Relaxed structures from a DFT study of an O vacancy holding one H in amorphous Ga-Zn oxide (Ga:Zn = 2:1)

They can include metastable forms and reference structures, such as a clean host or a free molecule. Learned potentials proposed many of the starting structures, and made any amorphous part.

A periodic cell (Ga48HO95Zn24, charge +1), relaxed in r2SCAN:
168
Lattice="12.9388 0 0 0 12.9388 0 0 0 12.9388" pbc="T T T"
O 10.14 12.446 0.012
Zn 0.555 2.973 0.055
O 1.331 8.803 0.134
O 7.522 1.255 0.2
O 3.876 5.425 0.208
Ga 5.473 4.489 0.293
O 4.344 8.304 0.315
O 9.038 4.7 0.376
Zn 3.772 12.699 0.503
Ga 9.12 0.823 0.942
O 6.972 9.311 0.906
Ga 5.207 9.817 0.894
O 11.771 10.098 1.044
O 6.21 5.928 1.167
Ga 10.129 5.999 1.201
Ga 1.04 7.374 1.249
O 10.427 2.053 1.328
O 5.261 2.987 1.3
Ga 4.464 6.841 1.429
O 1.898 12.424 1.362
Ga 6.239 1.478 1.525
O 9.758 7.742 1.64
Ga 10.605 11.498 1.646
O 5.024 0.173 1.846
O 0.479 2.524 1.904
Ga 11.915 1.491 2.246
O 2.608 7.108 2.19
Zn 8.256 8.804 2.239
O 12.101 12.568 2.158
O 12.526 7.462 2.319
Ga 11.208 8.779 2.305
O 9.133 12.653 2.398
O 10.853 4.964 2.479
O 9.759 10.157 2.643
O 4.81 9.956 2.661
O 2.92 4.188 2.83
Ga 0.834 11.923 2.797
Zn 6.654 5.559 3.035
O 7.164 1.458 3.197
Zn 4.475 3.252 3.178
Ga 1.214 3.568 3.216
O 1.177 10.105 3.191
O 4.968 6.716 3.272
Zn 3.073 10.098 3.332
Ga 2.571 5.884 3.56
O 8.327 6.17 3.726
Ga 7.853 12.722 3.72
O 0.822 5.255 3.771
Zn 4.718 12.837 3.758
Ga 9.697 4.943 3.882
O 6 4.064 4.038
O 7.531 9.039 4.037
O 11.78 1.744 4.072
Zn 12.359 6.506 4.114
O 11.505 9.117 4.198
Ga 5.952 9.973 4.151
O 6.41 11.761 4.248
Zn 9.968 1.775 4.447
O 3.334 11.699 4.378
O 0.836 12.661 4.496
O 4.731 1.714 4.592
O 9.039 3.373 4.598
Zn 9.789 9.961 4.571
Ga 6.546 2.483 4.692
Ga 0.332 9.309 4.696
O 1.408 2.737 4.853
Ga 4.798 7.188 5.026
O 8.925 0.341 5.112
O 10.864 5.765 5.106
Zn 7.822 7.439 5.098
Ga 0.28 1.288 5.202
O 4.724 9.045 5.247
O 3.188 6.284 5.277
O 0.73 7.609 5.285
Ga 2.178 11.787 5.808
O 6.236 6.764 6.062
O 0.898 10.425 6.056
O 9.106 10.677 6.147
Zn 3.71 1.669 6.236
O 7.105 2.302 6.426
Ga 1.16 3.582 6.538
Ga 1.873 6.708 6.544
O 9.232 7.926 6.484
Zn 8.81 3.294 6.557
Ga 9.923 6.215 6.558
O 2.038 0.549 6.699
Ga 9.11 12.429 6.705
O 12.731 2.244 6.787
O 8.413 5.144 6.826
O 0.603 5.295 6.995
O 2.888 3.225 7.086
Zn 4.133 9.319 7.129
O 3.458 11.103 7.138
O 10.749 12.761 7.423
Ga 6.768 5.72 7.474
Ga 9.184 9.445 7.527
O 2.426 8.186 7.595
Zn 0.899 9.355 7.639
O 4.885 0.891 7.719
O 7.64 12.653 7.835
Ga 6.671 1.324 7.906
O 9.788 2.379 7.913
Ga 11.448 1.541 7.995
O 10.695 5.66 8.131
O 5.675 4.458 8.234
O 2.995 5.776 8.152
O 12.696 7.816 8.325
Ga 3.815 4.175 8.356
Ga 12.495 6.013 8.412
Ga 4.107 12.283 8.363
Ga 1.479 0.792 8.479
O 4.87 8.179 8.52
O 7.697 9.781 8.543
O 10.619 10.052 8.512
O 12.7 0.323 8.81
Ga 11.655 11.682 8.77
O 7.577 6.681 8.865
Ga 3.354 7.322 9.078
O 0.143 10.416 9.093
Ga 7.223 11.423 9.192
Ga 9.301 6.178 9.338
Zn 6.614 8.296 9.26
H 11.634 2.614 9.416
O 2.629 12.626 9.423
O 1.496 2.326 9.516
Ga 11.72 8.878 9.468
O 5.371 11.484 9.473
O 7.235 2.064 9.574
Zn 9.251 2.894 9.674
O 10.233 7.645 9.901
O 4.1 3.242 9.993
Zn 6.046 3.584 9.996
O 12.927 5.331 10.053
Zn 1.719 11.015 10.129
Zn 12.889 3.335 10.176
O 9.031 4.691 10.392
O 10.886 12.129 10.415
O 3.156 9.739 10.493
O 2.879 6.858 10.808
O 7.866 12.067 10.758
Ga 2.774 2.299 10.868
Ga 4.815 10.411 10.904
O 6.229 9.206 10.968
Zn 7.822 0.985 11.169
O 11.856 8.976 11.318
O 9.767 1.842 11.369
Zn 9.482 11.197 11.35
Ga 11.135 0.539 11.607
O 6.477 4.363 11.694
Ga 10.191 8.011 11.733
O 1.938 3.677 11.823
Ga 12.411 5.634 11.812
O 8.292 7.111 11.845
O 0.728 11.375 11.797
Ga 8.046 5.298 11.903
Ga 2.509 5.438 11.951
Zn 2.884 8.484 11.958
O 2.743 0.893 12.103
O 12.015 3.836 12.059
O 9.179 9.513 12.077
Ga 7.492 8.745 12.196
O 12.711 1.137 12.356
Ga 12.893 9.884 12.538
O 11.048 6.569 12.556
O 4.681 11.118 12.626
Zn 10.266 3.325 12.74
Ga 1.179 12.917 12.656
O 0.957 6.012 12.86

A periodic cell (Ga48HO95Zn24, charge +1), relaxed in HSE06:
168
Lattice="12.9388 0 0 0 12.9388 0 0 0 12.9388" pbc="T T T"
O 10.145 12.44 0.02
Zn 0.556 2.975 0.057
O 1.315 8.782 0.122
O 7.526 1.241 0.21
O 3.88 5.421 0.19
Ga 5.48 4.498 0.288
O 4.346 8.304 0.32
O 9.038 4.714 0.353
Zn 3.774 12.703 0.501
Ga 9.122 0.807 0.944
O 6.978 9.313 0.895
Ga 5.215 9.811 0.892
O 11.77 10.097 1.043
O 6.188 5.931 1.186
Ga 10.12 6.01 1.19
Ga 1.032 7.358 1.242
O 10.424 2.035 1.334
O 5.286 2.996 1.294
Ga 4.451 6.833 1.419
O 1.896 12.438 1.366
Ga 6.248 1.483 1.529
O 9.764 7.746 1.654
Ga 10.617 11.497 1.652
O 5.015 0.202 1.846
O 0.469 2.543 1.913
Ga 11.921 1.491 2.246
O 2.601 7.09 2.165
Zn 8.265 8.83 2.235
O 12.105 12.569 2.166
O 12.528 7.465 2.318
Ga 11.216 8.779 2.304
O 9.122 12.642 2.396
O 10.824 4.957 2.457
O 4.813 9.953 2.656
O 9.775 10.164 2.654
O 2.925 4.173 2.838
Ga 0.842 11.938 2.806
Zn 6.635 5.543 3.048
O 7.158 1.452 3.209
Zn 4.479 3.233 3.165
Ga 1.213 3.589 3.217
O 1.184 10.123 3.197
O 4.897 6.663 3.284
Zn 3.081 10.11 3.335
Ga 2.619 5.881 3.549
O 8.311 6.154 3.733
Ga 7.85 12.717 3.721
O 0.852 5.28 3.755
Zn 4.723 12.835 3.757
Ga 9.699 4.952 3.875
O 5.995 4.04 4.042
O 7.51 9.027 4.022
O 11.769 1.726 4.067
Zn 12.387 6.519 4.127
Ga 5.949 9.968 4.147
O 11.529 9.13 4.19
O 6.412 11.751 4.238
Zn 9.954 1.77 4.435
O 3.331 11.706 4.379
O 0.842 12.679 4.501
O 4.727 1.703 4.605
O 9.073 3.385 4.612
Zn 9.836 9.976 4.582
Ga 6.524 2.465 4.706
Ga 0.347 9.324 4.696
O 1.38 2.759 4.855
Ga 4.792 7.181 5.032
O 8.927 0.326 5.107
O 10.86 5.793 5.087
Zn 7.819 7.442 5.093
Ga 0.269 1.303 5.19
O 4.729 9.034 5.243
O 3.177 6.297 5.285
O 0.724 7.631 5.31
Ga 2.185 11.796 5.814
O 6.232 6.754 6.055
O 0.909 10.433 6.056
O 9.118 10.676 6.147
Zn 3.714 1.667 6.258
O 7.109 2.292 6.428
Ga 1.16 3.581 6.546
Ga 9.925 6.224 6.543
Ga 1.869 6.711 6.547
O 9.23 7.931 6.482
Zn 8.805 3.307 6.558
O 2.054 0.546 6.71
Ga 9.104 12.425 6.703
O 12.734 2.238 6.787
O 8.418 5.158 6.835
O 0.608 5.295 7.004
O 2.887 3.231 7.088
Zn 4.125 9.317 7.126
O 3.477 11.11 7.132
O 10.728 12.758 7.442
Ga 6.771 5.726 7.474
Ga 9.184 9.447 7.525
O 2.421 8.181 7.604
Zn 0.889 9.35 7.634
O 4.894 0.887 7.732
O 7.639 12.652 7.833
Ga 6.676 1.322 7.912
O 9.809 2.4 7.911
Ga 11.447 1.53 7.985
O 10.696 5.683 8.114
O 5.676 4.468 8.235
O 2.998 5.774 8.155
O 12.7 7.813 8.341
Ga 3.82 4.178 8.352
Ga 12.492 6.015 8.412
Ga 4.109 12.281 8.368
Ga 1.478 0.781 8.481
O 4.86 8.179 8.522
O 7.699 9.79 8.535
O 10.62 10.047 8.509
O 12.699 0.312 8.781
Ga 11.649 11.68 8.778
O 7.577 6.693 8.857
Ga 3.353 7.315 9.076
O 0.138 10.415 9.092
Ga 7.22 11.425 9.188
Ga 9.299 6.185 9.317
Zn 6.606 8.307 9.252
H 11.615 2.571 9.449
O 2.627 12.615 9.416
O 1.491 2.309 9.521
Ga 11.72 8.881 9.469
O 5.373 11.488 9.48
O 7.234 2.063 9.576
Zn 9.27 2.89 9.679
O 10.234 7.642 9.895
O 4.094 3.237 9.983
Zn 6.039 3.582 9.997
O 12.899 5.318 10.05
Zn 1.715 11.011 10.139
Zn 12.883 3.325 10.177
O 9.025 4.7 10.367
O 10.899 12.13 10.428
O 3.165 9.753 10.514
O 7.873 12.069 10.744
O 2.874 6.854 10.804
Ga 2.771 2.301 10.864
Ga 4.822 10.418 10.913
O 6.232 9.21 10.969
Zn 7.82 0.983 11.172
O 11.848 8.981 11.314
O 9.764 1.835 11.38
Zn 9.482 11.203 11.356
Ga 11.134 0.541 11.616
O 6.477 4.382 11.689
Ga 10.189 8.009 11.719
O 1.939 3.676 11.818
Ga 12.401 5.625 11.81
O 8.29 7.113 11.841
O 0.735 11.366 11.814
Ga 8.054 5.301 11.877
Ga 2.504 5.438 11.947
Zn 2.884 8.481 11.96
O 2.739 0.892 12.095
O 12.01 3.832 12.067
O 9.178 9.507 12.061
Ga 7.496 8.745 12.189
O 12.711 1.128 12.364
O 11.047 6.575 12.549
Ga 12.889 9.876 12.538
O 4.695 11.119 12.635
Ga 1.181 12.915 12.657
Zn 10.266 3.32 12.764
O 0.949 6.004 12.848

A periodic cell (Ga48HO95Zn24, net moment 1 μB), relaxed in r2SCAN:
168
Lattice="12.9388 0 0 0 12.9388 0 0 0 12.9388" pbc="T T T"
O 10.142 12.456 0.025
O 1.336 8.802 0.126
O 7.516 1.274 0.209
O 3.834 5.419 0.221
Ga 5.428 4.481 0.285
O 9.008 4.704 0.407
O 4.31 8.284 0.386
Zn 3.764 12.676 0.525
O 6.978 9.335 0.928
Ga 5.199 9.8 0.913
Ga 9.113 0.829 0.959
O 11.764 10.088 1.059
O 6.172 5.904 1.156
Ga 10.042 6.044 1.208
Ga 1.077 7.377 1.24
O 5.228 2.99 1.312
O 10.428 2.057 1.351
O 1.89 12.425 1.396
Ga 6.219 1.487 1.537
Ga 4.404 6.808 1.51
O 9.736 7.787 1.673
Ga 10.618 11.511 1.673
O 5.036 0.155 1.843
O 0.518 2.549 1.835
O 12.115 12.582 2.146
Ga 11.971 1.517 2.224
O 2.572 7.087 2.277
O 12.515 7.402 2.258
Ga 11.232 8.767 2.333
Zn 8.268 8.9 2.296
O 9.081 12.604 2.37
O 10.781 5.041 2.528
O 4.816 10.046 2.667
O 9.849 10.168 2.746
Ga 0.834 11.904 2.848
O 2.946 4.377 2.904
Zn 6.654 5.623 3.013
O 1.195 10.055 3.116
O 7.168 1.465 3.19
Ga 1.397 3.426 3.223
Zn 4.485 3.402 3.196
O 5.14 6.939 3.247
Zn 3.078 10.108 3.319
Zn 12.127 6.097 3.718
O 8.318 6.21 3.732
Ga 7.839 12.729 3.73
Ga 2.256 6.015 3.774
Zn 4.691 12.869 3.765
Ga 9.584 4.912 3.939
O 0.701 4.991 3.881
O 11.86 1.791 4.048
O 6.063 4.112 4.043
O 7.502 9.08 4.058
O 11.611 9 4.226
Ga 5.927 9.995 4.175
O 3.237 11.768 4.316
O 6.385 11.794 4.295
O 4.741 1.773 4.535
Zn 10.06 1.76 4.464
O 1.774 2.249 4.553
O 9.015 3.303 4.589
Ga 0.481 9.107 4.6
O 0.64 12.484 4.592
Ga 6.545 2.498 4.684
Zn 10.016 9.974 4.672
Ga 4.813 7.189 5.009
O 1.19 7.446 4.959
O 8.975 0.327 5.083
O 10.816 5.702 5.116
Zn 7.819 7.495 5.105
Ga 0.372 1.269 5.189
O 3.338 6.12 5.335
O 4.684 9.058 5.253
Ga 2.124 11.725 5.79
Zn 3.325 1.854 5.855
O 0.998 10.216 5.993
O 6.25 6.819 6.086
O 9.152 10.676 6.154
O 7.126 2.267 6.408
O 9.253 7.94 6.491
Zn 8.801 3.278 6.561
Ga 9.921 6.217 6.569
Ga 2.017 6.63 6.576
O 1.968 0.491 6.677
O 12.707 2.253 6.71
Ga 9.09 12.437 6.696
O 8.406 5.139 6.788
O 0.581 5.469 7.03
O 2.771 3.249 7.096
Zn 4.102 9.309 7.136
O 3.446 11.099 7.111
Ga 0.961 3.632 7.365
O 10.706 12.782 7.448
Ga 6.773 5.718 7.454
Ga 9.175 9.452 7.543
O 2.411 8.142 7.643
O 4.852 0.927 7.736
Zn 0.895 9.346 7.67
O 7.619 12.652 7.816
Ga 6.618 1.324 7.89
O 9.833 2.447 7.922
Ga 11.458 1.546 7.963
O 5.714 4.413 8.2
O 3.063 5.734 8.184
O 10.668 5.694 8.162
Ga 3.865 4.104 8.31
O 12.588 7.911 8.282
Ga 4.12 12.302 8.311
Ga 12.465 6.111 8.434
Ga 1.501 0.713 8.472
O 4.863 8.188 8.534
O 7.674 9.783 8.534
O 10.562 10.104 8.57
O 12.703 0.314 8.766
Ga 11.629 11.711 8.782
O 7.567 6.673 8.865
Ga 3.374 7.299 9.104
O 0.128 10.442 9.098
Ga 7.21 11.434 9.181
Zn 6.608 8.295 9.263
Ga 9.287 6.194 9.369
O 2.648 12.571 9.418
O 1.514 2.253 9.509
H 11.632 2.496 9.517
Ga 11.682 8.935 9.496
O 5.361 11.462 9.451
O 7.256 2.058 9.562
Zn 9.265 2.9 9.687
O 10.199 7.678 9.928
O 4.119 3.217 9.983
Zn 12.9 3.434 10.027
Zn 6.061 3.562 9.99
O 12.897 5.447 10.091
Zn 1.716 11.001 10.152
O 9.016 4.703 10.422
O 10.887 12.152 10.436
O 3.151 9.723 10.503
O 2.881 6.859 10.825
O 7.855 12.075 10.751
Ga 2.788 2.279 10.861
Ga 4.809 10.412 10.895
O 6.213 9.187 10.985
Zn 7.81 0.994 11.176
O 11.847 8.994 11.341
O 9.746 1.854 11.394
Zn 9.474 11.223 11.365
Ga 11.129 0.567 11.62
O 6.45 4.362 11.691
O 1.916 3.683 11.751
Ga 10.18 8.037 11.757
O 0.734 11.382 11.821
Ga 8.012 5.299 11.925
Ga 2.488 5.432 11.943
Ga 12.379 5.658 11.85
O 8.277 7.113 11.887
O 11.978 3.864 12.047
Zn 2.912 8.48 11.976
O 2.742 0.888 12.12
O 9.162 9.533 12.088
Ga 7.48 8.753 12.22
O 12.704 1.14 12.369
O 11.012 6.592 12.592
Ga 12.897 9.894 12.561
O 4.666 11.092 12.628
Ga 1.172 12.928 12.695
Zn 10.256 3.333 12.758
Zn 0.535 2.992 12.934
O 0.95 6.005 12.874

A periodic cell (Ga48HO95Zn24, net moment 1 μB), relaxed in HSE06:
168
Lattice="12.9388 0 0 0 12.9388 0 0 0 12.9388" pbc="T T T"
O 10.143 12.449 0.032
O 1.327 8.784 0.117
O 7.518 1.264 0.22
O 3.84 5.421 0.213
Ga 5.436 4.492 0.28
O 9.015 4.717 0.391
O 4.31 8.285 0.396
Zn 3.768 12.675 0.523
O 6.985 9.331 0.919
Ga 5.21 9.793 0.915
Ga 9.112 0.814 0.961
O 11.766 10.085 1.057
O 6.158 5.904 1.171
Ga 10.041 6.054 1.198
Ga 1.073 7.365 1.233
O 5.245 2.997 1.299
O 10.424 2.04 1.353
O 1.889 12.432 1.399
Ga 6.225 1.493 1.542
Ga 4.402 6.805 1.51
O 9.744 7.788 1.687
Ga 10.627 11.508 1.675
O 5.029 0.178 1.842
O 0.507 2.557 1.836
O 12.118 12.577 2.149
Ga 11.974 1.51 2.214
O 2.565 7.068 2.266
O 12.516 7.402 2.25
Ga 11.24 8.768 2.331
Zn 8.275 8.913 2.295
O 9.072 12.598 2.373
O 10.762 5.05 2.523
O 4.825 10.047 2.666
O 9.862 10.174 2.748
O 2.937 4.369 2.912
Ga 0.84 11.906 2.852
Zn 6.639 5.618 3.029
O 1.206 10.066 3.12
O 7.153 1.462 3.206
Ga 1.385 3.433 3.219
Zn 4.482 3.395 3.172
O 5.12 6.93 3.253
Zn 3.09 10.122 3.328
Zn 12.121 6.085 3.701
O 8.303 6.203 3.745
Ga 7.836 12.731 3.733
Ga 2.261 6.013 3.772
Zn 4.697 12.867 3.764
Ga 9.58 4.924 3.941
O 0.704 5 3.877
O 11.845 1.769 4.033
O 6.051 4.093 4.042
O 7.495 9.078 4.052
O 11.633 9.011 4.216
Ga 5.929 9.992 4.173
O 3.237 11.774 4.323
O 6.388 11.788 4.29
Zn 10.044 1.759 4.445
O 4.72 1.769 4.541
O 1.746 2.257 4.548
O 9.039 3.316 4.599
Ga 0.496 9.115 4.597
O 0.646 12.491 4.591
Ga 6.508 2.486 4.699
Zn 10.053 9.992 4.672
Ga 4.811 7.186 5.013
O 1.206 7.461 4.959
O 8.976 0.317 5.082
O 10.806 5.726 5.108
Zn 7.812 7.501 5.109
Ga 0.352 1.269 5.172
O 3.332 6.127 5.333
O 4.695 9.052 5.255
Zn 3.286 1.869 5.84
Ga 2.131 11.731 5.798
O 1.005 10.222 5.992
O 6.244 6.809 6.087
O 9.176 10.677 6.154
O 7.12 2.261 6.409
O 9.247 7.941 6.5
Zn 8.789 3.285 6.562
Ga 9.917 6.223 6.565
Ga 2.013 6.636 6.571
O 1.977 0.489 6.684
O 12.699 2.245 6.693
Ga 9.091 12.433 6.694
O 8.407 5.148 6.803
O 0.582 5.481 7.032
O 2.755 3.255 7.102
Zn 4.099 9.309 7.136
O 3.459 11.104 7.111
Ga 0.944 3.638 7.35
Ga 6.772 5.722 7.459
Ga 9.18 9.456 7.542
O 10.693 12.78 7.464
O 2.408 8.136 7.646
Zn 0.891 9.344 7.666
O 4.871 0.917 7.771
O 7.626 12.651 7.816
Ga 6.628 1.32 7.899
Ga 11.457 1.541 7.948
O 9.848 2.462 7.917
O 5.705 4.424 8.202
O 3.062 5.731 8.181
O 10.669 5.717 8.153
Ga 3.86 4.103 8.309
O 12.595 7.91 8.299
Ga 4.124 12.298 8.319
Ga 12.464 6.113 8.436
Ga 1.503 0.71 8.473
O 4.854 8.186 8.539
O 7.68 9.791 8.527
O 10.568 10.102 8.568
O 12.702 0.313 8.739
Ga 11.63 11.714 8.79
O 7.566 6.679 8.865
Ga 3.373 7.287 9.099
O 0.128 10.445 9.097
Ga 7.208 11.435 9.176
Zn 6.603 8.305 9.255
Ga 9.286 6.201 9.358
O 2.645 12.562 9.41
O 1.515 2.232 9.526
H 11.619 2.471 9.541
Ga 11.685 8.94 9.496
O 5.365 11.456 9.458
O 7.26 2.062 9.565
Zn 9.284 2.897 9.689
O 10.201 7.678 9.924
O 4.113 3.213 9.978
Zn 12.904 3.431 9.996
Zn 6.054 3.562 9.99
O 12.876 5.442 10.091
Zn 1.717 11 10.162
O 9.016 4.71 10.405
O 10.901 12.152 10.448
O 3.161 9.735 10.527
O 7.862 12.077 10.738
O 2.883 6.851 10.82
Ga 2.789 2.28 10.865
Ga 4.819 10.413 10.906
O 6.219 9.185 10.989
Zn 7.809 0.992 11.178
O 11.845 8.999 11.337
O 9.745 1.846 11.401
Zn 9.472 11.227 11.368
Ga 11.128 0.567 11.628
O 6.454 4.378 11.688
Ga 10.183 8.036 11.745
O 1.93 3.682 11.76
O 0.742 11.373 11.838
Ga 8.024 5.3 11.907
Ga 2.49 5.432 11.945
Ga 12.374 5.648 11.85
O 8.281 7.112 11.888
Zn 2.916 8.473 11.977
O 2.741 0.884 12.116
O 11.973 3.864 12.062
O 9.164 9.527 12.075
Ga 7.487 8.75 12.216
O 12.702 1.127 12.383
O 11.016 6.599 12.587
Ga 12.897 9.886 12.561
O 4.685 11.09 12.637
Ga 1.175 12.924 12.697
Zn 10.256 3.327 12.772
Zn 0.534 2.989 12.927
O 0.948 6.002 12.863

A periodic cell (Ga48HO95Zn24, charge -1), relaxed in r2SCAN:
168
Lattice="12.9388 0 0 0 12.9388 0 0 0 12.9388" pbc="T T T"
O 0.953 6.017 0.074
O 1.155 8.854 0.142
O 10.044 12.408 0.083
O 7.575 1.272 0.166
O 3.816 5.381 0.258
O 4.245 8.307 0.309
Ga 5.374 4.386 0.364
Zn 3.732 12.752 0.493
O 8.961 4.868 0.56
Ga 9.311 1.039 0.716
O 6.819 9.311 0.944
Ga 5.067 9.828 0.947
O 10.572 2.319 1.106
O 6.169 5.863 1.169
O 11.596 10.204 1.172
O 5.276 2.863 1.337
Ga 1.074 7.43 1.318
Ga 9.962 6.199 1.427
Ga 4.462 6.838 1.413
O 1.902 12.505 1.379
Ga 6.315 1.362 1.517
O 0.569 2.645 1.64
Ga 10.54 11.717 1.735
O 5.061 0.068 1.795
Ga 11.993 1.645 2.041
O 9.67 7.959 2.022
O 12.189 12.697 2.034
O 2.654 7.186 2.222
Ga 11.287 8.793 2.32
Zn 8.165 9.123 2.251
O 12.56 7.519 2.385
O 9.5 0.335 2.476
O 10.855 5.202 2.656
O 4.748 9.802 2.744
O 3.084 4.152 2.842
O 9.151 10.834 2.82
Ga 0.824 11.981 2.791
Ga 1.333 3.554 3.028
Zn 6.632 5.456 3.045
O 7.202 1.216 3.176
O 1.117 10.141 3.153
Zn 4.554 3.099 3.264
O 4.91 6.571 3.304
Zn 3.005 10.07 3.349
O 0.912 5.252 3.537
Ga 2.701 5.857 3.509
Ga 8.09 12.428 3.547
O 8.312 6.045 3.732
Zn 4.84 12.712 3.726
O 11.788 1.872 3.879
O 6.136 3.897 4.027
Ga 9.668 4.838 4.03
Zn 12.257 6.225 3.978
Zn 9.901 1.551 4.052
O 7.542 8.943 4.131
O 11.36 9.495 4.056
O 6.495 11.627 4.136
Ga 5.939 9.88 4.231
O 3.353 11.657 4.388
O 0.765 12.593 4.54
O 4.875 1.576 4.558
Ga 6.758 2.317 4.648
O 1.472 2.62 4.638
O 9.061 3.181 4.571
Ga 0.194 9.372 4.633
Zn 9.529 9.915 4.569
Ga 0.191 1.304 5.016
O 8.995 0.131 5.054
Ga 4.812 7.106 5.073
Zn 7.897 7.299 5.148
O 0.472 7.622 5.084
O 10.855 5.611 5.261
O 3.122 6.347 5.266
O 4.765 8.944 5.358
Ga 2.206 11.685 5.836
O 6.258 6.587 6.053
O 0.962 10.272 6.058
Zn 3.868 1.504 6.172
Ga 1.354 3.483 6.318
Ga 1.559 6.712 6.261
O 9.079 10.526 6.271
O 7.252 2.156 6.419
Zn 8.968 3.145 6.551
O 0.752 5.133 6.626
O 9.227 7.778 6.596
O 2.275 0.423 6.688
O 12.87 2.113 6.702
Ga 9.119 12.305 6.688
O 8.481 5.002 6.831
Ga 10.03 6.109 6.779
O 3.098 3.148 6.891
Zn 4.002 9.122 7.229
O 3.463 10.941 7.191
Ga 6.835 5.558 7.471
O 10.73 12.679 7.455
O 2.274 7.832 7.606
Zn 0.754 9.152 7.643
O 4.979 0.764 7.69
Ga 9.207 9.303 7.657
Ga 6.749 1.231 7.912
Ga 11.556 1.391 7.93
O 7.683 12.548 7.862
O 10.052 2.487 7.988
O 12.393 7.706 8.048
O 5.756 4.285 8.246
Ga 1.58 0.75 8.377
Ga 3.959 3.815 8.374
O 10.611 5.624 8.443
Ga 4.125 12.197 8.355
O 4.723 7.868 8.517
O 12.848 0.116 8.601
O 7.64 9.64 8.587
O 10.644 9.954 8.599
Ga 11.673 11.542 8.8
O 2.879 5.191 8.851
Ga 12.477 5.96 8.857
O 7.482 6.559 8.911
Ga 3.212 6.984 9.086
O 0.175 10.259 9.147
Ga 7.256 11.314 9.223
O 1.659 2.341 9.307
Zn 6.475 8.18 9.256
Zn 1.08 4.242 9.375
O 2.676 12.615 9.439
O 7.357 2.029 9.535
Ga 9.195 6.2 9.544
O 5.392 11.438 9.492
Ga 11.725 8.64 9.588
H 11.723 1.977 9.728
Zn 9.291 2.989 9.68
O 4.295 2.825 9.965
O 9.942 7.799 9.995
Zn 6.149 3.491 10.072
Zn 1.651 11.059 10.153
O 10.954 12.248 10.383
O 12.505 6.971 10.482
O 3.094 9.809 10.524
O 8.938 4.706 10.619
Ga 2.784 2.221 10.809
O 7.929 12.001 10.752
O 2.774 6.931 10.887
O 6.097 9.149 10.95
Ga 4.755 10.426 10.927
Ga 11.346 0.991 10.989
Zn 7.895 0.916 11.131
O 9.717 1.929 11.397
O 11.538 9.36 11.372
O 1.914 3.785 11.523
Zn 9.64 11.282 11.453
O 6.388 4.348 11.764
Ga 10.052 8.19 11.812
O 0.697 11.437 11.873
O 11.9 4.26 11.991
Ga 2.455 5.496 11.993
Ga 12.299 6.033 12.006
O 8.14 7.172 11.952
Zn 2.737 8.572 11.957
O 2.692 0.928 12.12
Ga 7.879 5.377 12.107
O 12.712 1.28 12.237
Ga 7.357 8.825 12.208
O 9.002 9.636 12.216
Zn 10.222 3.631 12.614
Ga 12.731 10.007 12.594
Ga 1.092 0.077 12.703
Zn 0.382 3.159 12.653
O 4.608 11.118 12.654
O 10.916 6.913 12.876
